Relaxed crystal structures

SrLaPt8B2 (P6/mmm), relaxed in r2SCAN:
{"group": "P6/mmm", "cell": {"a": 5.508, "c": 7.602}, "sites": [["Sr", "1a", 0, 0, 0], ["La", "1b", 0, 0, 0.5], ["Pt", "2d", "1/3", "2/3", 0.5], ["Pt", "6i", 0.5, 0, 0.1988], ["B", "2c", "1/3", "2/3", 0]]}

BaCaPt8B2 (P6/mmm), relaxed in r2SCAN:
{"group": "P6/mmm", "cell": {"a": 5.558, "c": 7.502}, "sites": [["Ba", "1a", 0, 0, 0], ["Ca", "1b", 0, 0, 0.5], ["Pt", "2c", "1/3", "2/3", 0], ["Pt", "6i", 0.5, 0, 0.3047], ["B", "2d", "1/3", "2/3", 0.5]]}

LaPt8PbB2 (P6/mmm), relaxed in r2SCAN:
{"group": "P6/mmm", "cell": {"a": 5.539, "c": 7.527}, "sites": [["La", "1a", 0, 0, 0], ["Pt", "2c", "1/3", "2/3", 0], ["Pt", "6i", 0.5, 0, 0.3027], ["Pb", "1b", 0, 0, 0.5], ["B", "2d", "1/3", "2/3", 0.5]]}

SrCaPt8B2 (P6/mmm), relaxed in r2SCAN:
{"group": "P6/mmm", "cell": {"a": 5.501, "c": 7.525}, "sites": [["Sr", "1a", 0, 0, 0], ["Ca", "1b", 0, 0, 0.5], ["Pt", "2c", "1/3", "2/3", 0], ["Pt", "6i", 0.5, 0, 0.303], ["B", "2d", "1/3", "2/3", 0.5]]}

CaLaPt8B2 (P6/mmm), relaxed in r2SCAN:
{"group": "P6/mmm", "cell": {"a": 5.471, "c": 7.585}, "sites": [["Ca", "1a", 0, 0, 0], ["La", "1b", 0, 0, 0.5], ["Pt", "2d", "1/3", "2/3", 0.5], ["Pt", "6i", 0.5, 0, 0.1973], ["B", "2c", "1/3", "2/3", 0]]}

BaLaPt8B2 (P6/mmm), relaxed in r2SCAN:
{"group": "P6/mmm", "cell": {"a": 5.565, "c": 7.6}, "sites": [["Ba", "1a", 0, 0, 0], ["La", "1b", 0, 0, 0.5], ["Pt", "2d", "1/3", "2/3", 0.5], ["Pt", "6i", 0.5, 0, 0.2002], ["B", "2c", "1/3", "2/3", 0]]}

LaYPt8B2 (P6/mmm), relaxed in r2SCAN:
{"group": "P6/mmm", "cell": {"a": 5.448, "c": 7.654}, "sites": [["Y", "1a", 0, 0, 0], ["La", "1b", 0, 0, 0.5], ["Pt", "2d", "1/3", "2/3", 0.5], ["Pt", "6i", 0.5, 0, 0.1979], ["B", "2c", "1/3", "2/3", 0]]}
